Relaxed structures from a DFT study of the fcc Rh(111) / 12.4 N atoms per nm² / fcc Rh(111) junction

They can include metastable forms and reference structures, such as a clean host or a free molecule. Learned potentials proposed many of the starting structures, and made any amorphous part.

The stack (N7Rh90), relaxed in r2SCAN under constraints:
97
Lattice="8.0626 0 0 -4.0313 6.9825 0 0 0 34" pbc="T T F"
Rh 0 1.552 6.5
Rh 2.688 1.552 6.5
Rh 5.375 1.552 6.5
Rh -1.344 3.879 6.5
Rh 1.344 3.879 6.5
Rh 4.031 3.879 6.5
Rh -2.688 6.207 6.5
Rh 0 6.207 6.5
Rh 2.688 6.207 6.5
Rh 1.344 0.776 8.694
Rh 4.031 0.776 8.694
Rh 6.719 0.776 8.694
Rh 0 3.103 8.694
Rh 2.688 3.103 8.694
Rh 5.375 3.103 8.694
Rh -1.344 5.431 8.694
Rh 1.344 5.431 8.694
Rh 4.031 5.431 8.694
Rh 0.005 0.002 10.884
Rh 2.689 0 10.852
Rh -1.339 2.33 10.856
Rh 1.338 2.326 10.851
Rh 4.03 2.33 10.855
Rh -0.004 4.649 10.851
Rh -2.684 4.656 10.883
Rh 2.682 4.651 10.872
Rh 1.346 6.981 10.855
Rh 2.674 1.547 13.012
Rh 5.367 1.546 13.043
Rh 1.314 3.862 13.049
Rh -0.01 6.197 13.013
Rh 0.001 1.55 13.093
Rh -1.344 3.882 13.092
Rh 4.029 3.87 13.054
Rh -2.698 6.2 13.085
Rh 2.677 6.209 13.054
Rh 4.065 0.795 15.244
Rh 6.716 0.801 15.29
Rh 2.665 3.123 15.254
Rh 5.396 3.088 15.29
Rh 1.352 5.4 15.253
Rh 1.318 0.813 15.417
Rh -0.044 3.078 15.356
Rh -1.324 5.389 15.417
Rh 3.984 5.402 15.353
N 2.797 1.632 16.459
N -2.699 6.199 16.524
N 0.126 6.26 16.458
N 3.112 4.9 17.085
N 6.785 0.767 17.199
N 5.4 3.163 17.199
Rh 1.471 3.952 17.662
Rh 0.171 1.65 18.073
Rh -1.172 3.976 18.071
Rh 2.802 1.578 18.365
Rh 5.503 1.624 18.429
Rh -2.564 6.276 18.435
Rh 0.082 6.291 18.364
Rh 4.136 3.943 18.47
Rh 2.796 6.264 18.47
N 1.378 3.898 19.595
Rh 1.37 2.276 20.593
Rh -0.032 4.703 20.593
Rh 0.057 0.023 20.68
Rh 2.75 0.035 20.666
Rh 5.416 0.057 20.68
Rh -1.318 2.343 20.675
Rh 4.101 2.335 20.68
Rh -2.639 4.692 20.679
Rh 2.75 4.692 20.69
Rh 1.396 0.802 22.877
Rh 4.084 0.805 22.889
Rh 6.773 0.802 22.866
Rh 0.047 3.13 22.869
Rh 2.734 3.124 22.909
Rh 5.426 3.136 22.866
Rh -1.293 5.46 22.877
Rh 1.385 5.458 22.91
Rh 4.083 5.46 22.879
Rh 0.054 1.582 25.046
Rh 2.742 1.582 25.046
Rh 5.43 1.582 25.046
Rh -1.289 3.91 25.046
Rh 1.398 3.91 25.046
Rh 4.086 3.91 25.046
Rh -2.633 6.237 25.046
Rh 0.054 6.237 25.046
Rh 2.742 6.237 25.046
Rh 0.054 0.031 27.241
Rh 2.742 0.031 27.241
Rh 5.43 0.031 27.241
Rh -1.289 2.358 27.241
Rh 1.398 2.358 27.241
Rh 4.086 2.358 27.241
Rh -2.633 4.686 27.241
Rh 0.054 4.686 27.241
Rh 2.742 4.686 27.241

The stack (N7Rh90), relaxed in r2SCAN under constraints:
97
Lattice="8.0626 0 0 -4.0313 6.9825 0 0 0 34" pbc="T T F"
Rh 0 1.552 6.5
Rh 2.688 1.552 6.5
Rh 5.375 1.552 6.5
Rh -1.344 3.879 6.5
Rh 1.344 3.879 6.5
Rh 4.031 3.879 6.5
Rh -2.688 6.207 6.5
Rh 0 6.207 6.5
Rh 2.688 6.207 6.5
Rh 1.344 0.776 8.694
Rh 4.031 0.776 8.694
Rh 6.719 0.776 8.694
Rh 0 3.103 8.694
Rh 2.688 3.103 8.694
Rh 5.375 3.103 8.694
Rh -1.344 5.431 8.694
Rh 1.344 5.431 8.694
Rh 4.031 5.431 8.694
Rh 0.006 0.001 10.86
Rh 2.682 0.001 10.86
Rh -1.342 2.33 10.868
Rh 1.344 2.33 10.853
Rh 4.03 2.33 10.868
Rh -0.003 4.649 10.861
Rh 2.69 4.649 10.861
Rh 5.375 4.653 10.866
Rh 1.344 6.977 10.856
Rh 5.375 1.566 13.039
Rh -0.001 6.203 13.013
Rh 2.689 6.203 13.013
Rh -0.001 1.566 13.073
Rh 2.689 1.566 13.074
Rh -1.34 3.886 13.07
Rh 1.344 3.886 13.075
Rh 4.027 3.886 13.07
Rh -2.687 6.227 13.065
Rh 3.972 0.749 15.27
Rh 6.778 0.749 15.27
Rh 0.015 3.11 15.347
Rh 2.672 3.11 15.347
Rh -1.387 5.417 15.295
Rh 1.344 5.409 15.346
Rh 4.075 5.417 15.294
Rh 1.344 0.815 15.354
Rh 5.375 3.147 15.377
N 5.375 1.474 16.347
N -0.084 6.175 16.492
N 2.772 6.175 16.492
N 1.343 0.806 17.259
N -0.012 3.268 17.252
N 2.699 3.268 17.252
N 5.375 3.504 17.36
Rh 5.375 1.692 18.314
Rh -0.01 1.674 18.398
Rh 2.697 1.674 18.398
Rh 0.018 6.352 18.404
Rh 2.669 6.352 18.404
Rh 1.344 4.033 18.459
Rh -1.302 4.073 18.529
Rh 3.989 4.073 18.529
Rh -2.688 6.328 18.487
Rh -0.006 0.161 20.706
Rh 2.693 0.161 20.706
Rh 5.375 0.185 20.655
Rh -1.348 2.499 20.727
Rh 4.035 2.499 20.727
Rh 0.007 4.846 20.733
Rh 2.68 4.846 20.733
Rh 1.343 2.498 20.76
Rh -2.688 4.831 20.774
Rh 1.343 0.948 22.906
Rh 4.029 0.952 22.885
Rh 6.721 0.952 22.885
Rh 0.001 3.287 22.909
Rh 2.686 3.287 22.909
Rh 5.375 3.277 22.945
Rh -1.342 5.607 22.942
Rh 1.343 5.623 22.939
Rh 4.029 5.607 22.942
Rh 0 1.73 25.086
Rh 2.687 1.73 25.086
Rh 5.375 1.73 25.086
Rh -1.344 4.057 25.086
Rh 1.343 4.057 25.086
Rh 4.031 4.057 25.086
Rh -2.688 6.385 25.086
Rh 0 6.385 25.086
Rh 2.687 6.385 25.086
Rh 0 0.178 27.28
Rh 2.687 0.178 27.28
Rh 5.375 0.178 27.28
Rh -1.344 2.506 27.28
Rh 1.343 2.506 27.28
Rh 4.031 2.506 27.28
Rh -2.688 4.833 27.28
Rh 0 4.833 27.28
Rh 2.687 4.833 27.28

The stack (N7Rh90), relaxed in r2SCAN under constraints:
97
Lattice="8.0626 0 0 -4.0313 6.9825 0 0 0 34" pbc="T T F"
Rh 0 1.552 6.5
Rh 2.688 1.552 6.5
Rh 5.375 1.552 6.5
Rh -1.344 3.879 6.5
Rh 1.344 3.879 6.5
Rh 4.031 3.879 6.5
Rh -2.688 6.207 6.5
Rh 0 6.207 6.5
Rh 2.688 6.207 6.5
Rh 1.344 0.776 8.694
Rh 4.031 0.776 8.694
Rh 6.719 0.776 8.694
Rh 0 3.103 8.694
Rh 2.688 3.103 8.694
Rh 5.375 3.103 8.694
Rh -1.344 5.431 8.694
Rh 1.344 5.431 8.694
Rh 4.031 5.431 8.694
Rh 1.35 2.327 10.848
Rh 4.024 2.326 10.846
Rh 6.713 2.326 10.848
Rh 2.684 4.653 10.82
Rh -1.34 6.978 10.846
Rh 0.005 -0.001 10.857
Rh -2.69 4.661 10.855
Rh -0.002 4.664 10.858
Rh 1.339 6.975 10.867
Rh -2.678 6.23 13.044
Rh 2.688 1.516 13.067
Rh 5.367 1.544 13.092
Rh -0.008 1.551 13.078
Rh 1.26 3.843 13.09
Rh 4.068 3.839 13.057
Rh -1.333 3.86 13.06
Rh -0.038 6.2 13.099
Rh 2.69 6.267 13.098
N 2.661 4.632 14.089
Rh 2.685 0.007 15.33
Rh 1.346 2.302 15.346
Rh 6.693 2.281 15.332
Rh -2.667 4.642 15.26
Rh 5.331 0.011 15.387
Rh -0.002 0.064 15.408
Rh 4 2.277 15.386
Rh 0.051 4.655 15.598
Rh 2.704 4.66 16.026
N -1.412 3.802 16.503
N 4.345 5.589 16.602
N 1.15 2.262 17.239
N -1.479 6.83 17.228
N 3.988 2.318 17.267
N 1.307 6.894 17.274
Rh -0.18 1.408 18.295
Rh -0.115 6.041 18.348
Rh 2.556 1.433 18.407
Rh -1.489 3.755 18.413
Rh 1.181 3.766 18.4
Rh -2.905 6.044 18.357
Rh 5.272 1.447 18.47
Rh 3.88 3.784 18.507
Rh 2.541 6.051 18.509
Rh 1.209 0.668 20.676
Rh 3.918 0.668 20.727
Rh 6.615 0.675 20.707
Rh -0.126 2.996 20.668
Rh 2.559 3.011 20.705
Rh 5.265 3.014 20.701
Rh -1.467 5.331 20.654
Rh 1.224 5.328 20.696
Rh 3.921 5.338 20.724
Rh 1.23 2.234 22.877
Rh 3.908 2.233 22.879
Rh 6.601 2.231 22.878
Rh -0.113 4.558 22.86
Rh 2.571 4.564 22.912
Rh 5.259 4.561 22.911
Rh -1.467 6.884 22.861
Rh 1.23 6.887 22.914
Rh 3.916 6.888 22.913
Rh -0.119 1.453 25.057
Rh 2.569 1.453 25.057
Rh 5.256 1.453 25.057
Rh -1.463 3.78 25.057
Rh 1.225 3.78 25.057
Rh 3.912 3.78 25.057
Rh -2.806 6.108 25.057
Rh -0.119 6.108 25.057
Rh 2.569 6.108 25.057
Rh 1.225 0.677 27.251
Rh 3.912 0.677 27.251
Rh 6.6 0.677 27.251
Rh -0.119 3.004 27.251
Rh 2.569 3.004 27.251
Rh 5.256 3.004 27.251
Rh -1.463 5.332 27.251
Rh 1.225 5.332 27.251
Rh 3.912 5.332 27.251

The stack (N7Rh89), relaxed in r2SCAN under constraints:
96
Lattice="8.0626 0 0 -4.0313 6.9825 0 0 0 34" pbc="T T F"
Rh 0 1.552 6.5
Rh 2.688 1.552 6.5
Rh 5.375 1.552 6.5
Rh -1.344 3.879 6.5
Rh 1.344 3.879 6.5
Rh 4.031 3.879 6.5
Rh -2.688 6.207 6.5
Rh 0 6.207 6.5
Rh 2.688 6.207 6.5
Rh 1.344 0.776 8.694
Rh 4.031 0.776 8.694
Rh 6.719 0.776 8.694
Rh 0 3.103 8.694
Rh 2.688 3.103 8.694
Rh 5.375 3.103 8.694
Rh -1.344 5.431 8.694
Rh 1.344 5.431 8.694
Rh 4.031 5.431 8.694
Rh 8.057 0.003 10.833
Rh 2.685 0.004 10.864
Rh 5.377 0 10.861
Rh -1.343 2.325 10.861
Rh 1.344 2.329 10.869
Rh 4.032 2.327 10.867
Rh -0.006 4.658 10.856
Rh 2.686 4.653 10.869
Rh 5.37 4.654 10.864
Rh 0.004 1.554 13.043
Rh -1.348 3.867 13.038
Rh -2.688 6.207 13.029
Rh 0.009 6.217 13.038
Rh 2.687 6.201 13.044
Rh 5.385 1.545 13.078
Rh 2.693 1.552 13.086
Rh 1.359 3.87 13.054
Rh 4.033 3.875 13.085
Rh -1.293 5.401 15.24
Rh 1.384 0.775 15.326
Rh 4.054 0.795 15.34
Rh 6.721 0.774 15.333
Rh 0.007 3.149 15.327
Rh 5.368 3.074 15.34
Rh 1.306 5.4 15.326
Rh 4.053 5.398 15.325
Rh 2.712 3.091 15.394
N 0.041 1.608 16.491
N 2.658 6.141 16.491
N -2.599 6.156 16.478
N -0.128 4.731 16.735
N 4.083 0.655 17.244
N 2.718 3.087 17.232
N 5.506 3.12 17.244
Rh 2.691 1.547 18.326
Rh -1.127 3.842 18.345
Rh 4.039 3.878 18.329
Rh 0.141 6.04 18.345
Rh 0.077 1.481 18.388
Rh 5.462 1.502 18.373
Rh -2.606 6.16 18.373
Rh 2.787 6.172 18.387
Rh 1.44 0.733 20.598
Rh 4.129 0.705 20.597
Rh 6.802 0.729 20.594
Rh 0.125 3.047 20.569
Rh 2.785 3.048 20.611
Rh 5.488 3.055 20.597
Rh -1.239 5.371 20.596
Rh 1.456 5.352 20.571
Rh 4.119 5.369 20.6
Rh -1.232 2.271 22.789
Rh 1.454 2.268 22.788
Rh 4.141 2.266 22.804
Rh -2.575 4.596 22.783
Rh 0.112 4.592 22.786
Rh 2.796 4.592 22.789
Rh -3.928 6.924 22.799
Rh -1.234 6.918 22.782
Rh 1.449 6.916 22.789
Rh 0.107 1.491 24.955
Rh 2.794 1.491 24.955
Rh 5.482 1.491 24.955
Rh -1.237 3.818 24.955
Rh 1.451 3.818 24.955
Rh 4.138 3.818 24.955
Rh -2.581 6.146 24.955
Rh 0.107 6.146 24.955
Rh 2.794 6.146 24.955
Rh 1.451 0.715 27.149
Rh 4.138 0.715 27.149
Rh 6.826 0.715 27.149
Rh 0.107 3.043 27.149
Rh 2.794 3.043 27.149
Rh 5.482 3.043 27.149
Rh -1.237 5.37 27.149
Rh 1.451 5.37 27.149
Rh 4.138 5.37 27.149

One of the parted halves (N4Rh45), relaxed in r2SCAN with the first 18 atoms held:
49
Lattice="8.0626 0 0 -4.0313 6.9825 0 0 0 34" pbc="T T F"
Rh 0 1.552 6.5
Rh 2.688 1.552 6.5
Rh 5.375 1.552 6.5
Rh -1.344 3.879 6.5
Rh 1.344 3.879 6.5
Rh 4.031 3.879 6.5
Rh -2.688 6.207 6.5
Rh 0 6.207 6.5
Rh 2.688 6.207 6.5
Rh 1.344 0.776 8.694
Rh 4.031 0.776 8.694
Rh 6.719 0.776 8.694
Rh 0 3.103 8.694
Rh 2.688 3.103 8.694
Rh 5.375 3.103 8.694
Rh -1.344 5.431 8.694
Rh 1.344 5.431 8.694
Rh 4.031 5.431 8.694
Rh 0.008 0 10.839
Rh -1.345 2.33 10.844
Rh 2.69 0 10.882
Rh 1.342 2.324 10.87
Rh 4.028 2.325 10.868
Rh -2.68 4.656 10.881
Rh -0.007 4.653 10.875
Rh 2.683 4.658 10.861
Rh 1.346 6.979 10.868
Rh -0.012 1.556 13.03
Rh 5.367 1.55 13.035
Rh 1.35 3.877 13.03
Rh 4.041 3.875 13.018
Rh 2.681 6.213 13.048
Rh 2.696 1.549 13.062
Rh -1.357 3.873 13.094
Rh -2.689 6.199 13.06
Rh 0.004 6.212 13.054
Rh 1.295 0.812 15.319
Rh 6.78 0.756 15.253
Rh 0.02 3.085 15.316
Rh 2.653 3.108 15.255
Rh 1.34 5.423 15.311
Rh 4 5.48 15.262
Rh 5.356 3.111 15.381
Rh 4.019 0.777 15.499
Rh -1.321 5.434 15.487
N 3.89 3.964 16.338
N 5.515 1.49 16.401
N 2.555 0.088 16.482
N 0.135 4.57 16.454

One of the parted halves (N3Rh45), relaxed in r2SCAN with the first 18 atoms held:
48
Lattice="8.0626 0 0 -4.0313 6.9825 0 0 0 34" pbc="T T F"
Rh 0 0.001 25.034
Rh 2.688 0.001 25.034
Rh 5.375 0.001 25.034
Rh -1.344 2.328 25.034
Rh 1.344 2.328 25.034
Rh 4.031 2.328 25.034
Rh -2.687 4.656 25.034
Rh 0 4.656 25.034
Rh 2.688 4.656 25.034
Rh 1.344 0.777 27.228
Rh 4.031 0.777 27.228
Rh 6.719 0.777 27.228
Rh 0 3.104 27.228
Rh 2.688 3.104 27.228
Rh 5.375 3.104 27.228
Rh -1.344 5.432 27.228
Rh 1.344 5.432 27.228
Rh 4.031 5.432 27.228
N 1.346 0.778 17.379
N 5.378 3.106 17.379
N 1.345 5.435 17.38
Rh 5.377 0.014 18.431
Rh -1.332 2.323 18.432
Rh 1.346 2.341 18.43
Rh 4.025 2.324 18.432
Rh -0.007 4.65 18.433
Rh 2.699 4.65 18.433
Rh -2.685 4.669 18.431
Rh -1.333 6.978 18.433
Rh 4.024 6.977 18.433
Rh 4.033 0.775 20.647
Rh 6.72 0.775 20.647
Rh 0.002 3.103 20.648
Rh 2.689 3.103 20.647
Rh -1.342 5.431 20.648
Rh 4.034 5.43 20.647
Rh 1.345 0.777 20.725
Rh 5.377 3.104 20.724
Rh 1.346 5.431 20.725
Rh 0 1.552 22.861
Rh 2.689 1.552 22.861
Rh 5.376 1.551 22.863
Rh -1.343 3.88 22.861
Rh 1.344 3.878 22.863
Rh 4.031 3.879 22.861
Rh -2.687 6.205 22.863
Rh 0.001 6.207 22.861
Rh 2.689 6.206 22.86

One of the parted halves (N3Rh45), relaxed in r2SCAN with the first 18 atoms held:
48
Lattice="8.0626 0 0 -4.0313 6.9825 0 0 0 34" pbc="T T F"
Rh 0 1.552 6.5
Rh 2.688 1.552 6.5
Rh 5.375 1.552 6.5
Rh -1.344 3.879 6.5
Rh 1.344 3.879 6.5
Rh 4.031 3.879 6.5
Rh -2.688 6.207 6.5
Rh 0 6.207 6.5
Rh 2.688 6.207 6.5
Rh 1.344 0.776 8.694
Rh 4.031 0.776 8.694
Rh 6.719 0.776 8.694
Rh 0 3.103 8.694
Rh 2.688 3.103 8.694
Rh 5.375 3.103 8.694
Rh -1.344 5.431 8.694
Rh 1.344 5.431 8.694
Rh 4.031 5.431 8.694
Rh 4.036 2.322 10.837
Rh 2.684 0.001 10.87
Rh 1.344 2.32 10.868
Rh 6.718 2.327 10.881
Rh -0.004 4.653 10.862
Rh 2.693 4.653 10.867
Rh 5.371 4.655 10.868
Rh 1.342 6.976 10.881
Rh 4.033 6.977 10.879
Rh 5.377 1.547 13.03
Rh 1.344 3.877 13.007
Rh -2.692 6.208 13.034
Rh 0 1.552 13.079
Rh 2.685 1.566 13.069
Rh -1.349 3.869 13.068
Rh 4.017 3.868 13.068
Rh 0.001 6.21 13.067
Rh 2.685 6.203 13.076
Rh -1.35 5.433 15.199
Rh 1.353 0.762 15.338
Rh 3.954 0.763 15.292
Rh -0.049 3.117 15.273
Rh 2.676 3.108 15.276
Rh 5.349 3.174 15.293
Rh 4.046 5.426 15.336
Rh 1.307 5.466 15.272
Rh 6.709 0.78 15.515
N 1.294 3.909 16.299
N 5.229 1.635 16.365
N -3.932 6.923 16.462

One of the parted halves (N4Rh45), relaxed in r2SCAN with the first 18 atoms held:
49
Lattice="8.0626 0 0 -4.0313 6.9825 0 0 0 34" pbc="T T F"
Rh 0 0.001 25.034
Rh 2.688 0.001 25.034
Rh 5.375 0.001 25.034
Rh -1.344 2.328 25.034
Rh 1.344 2.328 25.034
Rh 4.031 2.328 25.034
Rh -2.687 4.656 25.034
Rh 0 4.656 25.034
Rh 2.688 4.656 25.034
Rh 1.344 0.777 27.228
Rh 4.031 0.777 27.228
Rh 6.719 0.777 27.228
Rh 0 3.104 27.228
Rh 2.688 3.104 27.228
Rh 5.375 3.104 27.228
Rh -1.344 5.432 27.228
Rh 1.344 5.432 27.228
Rh 4.031 5.432 27.228
N -1.2 3.957 17.247
N 6.592 0.692 17.33
N 3.884 3.811 17.277
N 1.486 0.859 17.39
Rh -1.339 2.344 18.232
Rh 5.364 4.637 18.234
Rh 0.015 0.018 18.345
Rh 4.022 2.34 18.419
Rh 0.056 4.684 18.411
Rh 2.656 4.652 18.415
Rh 2.746 0.007 18.466
Rh 1.364 2.359 18.473
Rh 1.292 6.947 18.475
Rh 4.033 5.446 20.631
Rh 1.334 0.77 20.71
Rh 4.038 0.78 20.681
Rh 6.72 0.783 20.694
Rh -0.007 3.098 20.668
Rh 2.681 3.099 20.7
Rh 5.377 3.099 20.674
Rh -1.352 5.437 20.667
Rh 1.352 5.442 20.7
Rh -1.346 3.878 22.847
Rh -2.69 6.199 22.848
Rh 0 1.556 22.86
Rh 2.691 1.555 22.868
Rh 5.372 1.551 22.861
Rh 1.341 3.884 22.858
Rh 4.032 3.887 22.853
Rh -0.005 6.2 22.888
Rh 2.691 6.207 22.884

One of the parted halves (N3Rh45), relaxed in r2SCAN with the first 18 atoms held:
48
Lattice="8.0626 0 0 -4.0313 6.9825 0 0 0 34" pbc="T T F"
Rh 0 1.552 6.5
Rh 2.688 1.552 6.5
Rh 5.375 1.552 6.5
Rh -1.344 3.879 6.5
Rh 1.344 3.879 6.5
Rh 4.031 3.879 6.5
Rh -2.688 6.207 6.5
Rh 0 6.207 6.5
Rh 2.688 6.207 6.5
Rh 1.344 0.776 8.694
Rh 4.031 0.776 8.694
Rh 6.719 0.776 8.694
Rh 0 3.103 8.694
Rh 2.688 3.103 8.694
Rh 5.375 3.103 8.694
Rh -1.344 5.431 8.694
Rh 1.344 5.431 8.694
Rh 4.031 5.431 8.694
Rh 2.688 0.001 10.868
Rh 5.376 0 10.868
Rh -1.343 2.328 10.868
Rh 1.345 2.328 10.868
Rh 4.033 2.327 10.866
Rh -2.686 4.656 10.868
Rh 0.001 4.654 10.866
Rh 2.689 4.655 10.868
Rh -4.031 6.982 10.866
Rh 0.002 1.553 13.005
Rh 4.034 3.881 13.005
Rh 0.001 6.208 13.005
Rh 2.689 1.552 13.083
Rh 5.376 1.552 13.082
Rh -1.341 3.879 13.082
Rh 1.345 3.88 13.082
Rh -2.686 6.207 13.081
Rh 2.69 6.207 13.082
Rh 1.354 0.772 15.297
Rh 4.033 0.79 15.299
Rh 6.711 0.772 15.297
Rh 0.002 3.118 15.298
Rh 2.679 3.1 15.299
Rh 5.385 3.1 15.296
Rh -1.351 5.427 15.297
Rh 1.354 5.427 15.297
Rh 4.033 5.445 15.298
N 0.002 1.556 16.35
N 4.033 3.884 16.35
N 0.001 6.21 16.35

One of the parted halves (N4Rh45), relaxed in r2SCAN with the first 18 atoms held:
49
Lattice="8.0626 0 0 -4.0313 6.9825 0 0 0 34" pbc="T T F"
Rh 0 0.001 25.034
Rh 2.688 0.001 25.034
Rh 5.375 0.001 25.034
Rh -1.344 2.328 25.034
Rh 1.344 2.328 25.034
Rh 4.031 2.328 25.034
Rh -2.687 4.656 25.034
Rh 0 4.656 25.034
Rh 2.688 4.656 25.034
Rh 1.344 0.777 27.228
Rh 4.031 0.777 27.228
Rh 6.719 0.777 27.228
Rh 0 3.104 27.228
Rh 2.688 3.104 27.228
Rh 5.375 3.104 27.228
Rh -1.344 5.432 27.228
Rh 1.344 5.432 27.228
Rh 4.031 5.432 27.228
N -1.483 3.817 17.237
N 1.386 3.728 17.262
N 2.816 6.354 17.259
N 3.894 0.893 17.406
Rh 5.386 0.054 18.247
Rh -0.016 4.637 18.23
Rh 2.705 4.702 18.251
Rh 0.044 0.065 18.442
Rh 1.332 2.314 18.445
Rh -1.366 2.381 18.416
Rh -2.674 4.674 18.412
Rh 2.628 0.027 18.48
Rh 4.009 2.402 18.484
Rh 1.343 5.443 20.65
Rh 1.36 0.779 20.706
Rh 4.044 0.771 20.703
Rh 6.722 0.775 20.68
Rh -0.002 3.1 20.695
Rh 2.685 3.112 20.674
Rh 5.367 3.101 20.688
Rh -1.331 5.443 20.65
Rh 4.027 5.445 20.683
Rh 1.344 3.883 22.845
Rh 4.03 3.885 22.847
Rh -0.001 6.203 22.848
Rh 0.004 1.546 22.862
Rh 2.692 1.559 22.893
Rh 5.38 1.554 22.854
Rh -1.342 3.881 22.853
Rh -2.687 6.199 22.883
Rh 2.685 6.203 22.882

One of the parted halves (N4Rh45), relaxed in r2SCAN with the first 18 atoms held:
49
Lattice="8.0626 0 0 -4.0313 6.9825 0 0 0 34" pbc="T T F"
Rh 0 1.552 6.5
Rh 2.688 1.552 6.5
Rh 5.375 1.552 6.5
Rh -1.344 3.879 6.5
Rh 1.344 3.879 6.5
Rh 4.031 3.879 6.5
Rh -2.688 6.207 6.5
Rh 0 6.207 6.5
Rh 2.688 6.207 6.5
Rh 1.344 0.776 8.694
Rh 4.031 0.776 8.694
Rh 6.719 0.776 8.694
Rh 0 3.103 8.694
Rh 2.688 3.103 8.694
Rh 5.375 3.103 8.694
Rh -1.344 5.431 8.694
Rh 1.344 5.431 8.694
Rh 4.031 5.431 8.694
Rh 6.707 2.331 10.843
Rh -0.012 4.66 10.844
Rh -0.001 0.002 10.862
Rh 5.363 0.005 10.87
Rh 1.336 2.33 10.864
Rh 4.03 2.324 10.88
Rh 2.684 4.652 10.862
Rh 5.374 4.653 10.878
Rh -1.344 6.981 10.878
Rh -0.019 1.548 13.04
Rh 2.682 1.552 13.022
Rh -1.346 3.878 13.043
Rh 1.336 3.894 13.041
Rh 2.685 6.205 13.002
Rh 5.374 1.547 13.098
Rh 4.037 3.874 13.058
Rh -2.683 6.2 13.057
Rh 0 6.205 13.098
Rh 4.085 5.398 15.247
Rh 1.357 0.752 15.284
Rh 6.768 0.772 15.259
Rh 0.139 3.022 15.255
Rh 2.712 3.1 15.284
Rh 1.37 5.387 15.26
Rh 4.026 0.777 15.501
Rh 5.43 3.068 15.51
Rh -1.287 5.397 15.51
N 2.741 6.175 16.271
N -1.113 3.743 16.42
N 2.537 0.015 16.497
N 3.939 2.447 16.496

One of the parted halves (N3Rh45), relaxed in r2SCAN with the first 18 atoms held:
48
Lattice="8.0626 0 0 -4.0313 6.9825 0 0 0 34" pbc="T T F"
Rh 0 0.001 25.034
Rh 2.688 0.001 25.034
Rh 5.375 0.001 25.034
Rh -1.344 2.328 25.034
Rh 1.344 2.328 25.034
Rh 4.031 2.328 25.034
Rh -2.687 4.656 25.034
Rh 0 4.656 25.034
Rh 2.688 4.656 25.034
Rh 1.344 0.777 27.228
Rh 4.031 0.777 27.228
Rh 6.719 0.777 27.228
Rh 0 3.104 27.228
Rh 2.688 3.104 27.228
Rh 5.375 3.104 27.228
Rh -1.344 5.432 27.228
Rh 1.344 5.432 27.228
Rh 4.031 5.432 27.228
N -0.105 6.152 17.263
N 6.859 0.863 17.363
N 2.733 3.137 17.433
Rh 5.378 0.007 18.213
Rh -1.322 2.402 18.433
Rh -0.02 4.657 18.391
Rh -3.96 6.973 18.435
Rh -1.356 6.972 18.392
Rh 1.351 2.337 18.457
Rh 4.077 2.344 18.457
Rh -2.685 4.662 18.53
Rh 2.719 4.696 18.457
Rh 1.341 0.794 20.662
Rh 4.027 0.781 20.651
Rh 6.713 0.776 20.699
Rh 0.01 3.097 20.66
Rh 2.684 3.106 20.722
Rh 5.377 3.098 20.662
Rh -1.343 5.436 20.696
Rh 1.342 5.431 20.653
Rh 4.026 5.44 20.662
Rh 5.373 1.554 22.848
Rh -0.004 6.205 22.849
Rh 2.686 6.203 22.847
Rh -0.007 1.55 22.892
Rh 2.685 1.548 22.861
Rh -1.343 3.882 22.861
Rh 1.336 3.881 22.862
Rh 4.032 3.881 22.866
Rh -2.687 6.21 22.86
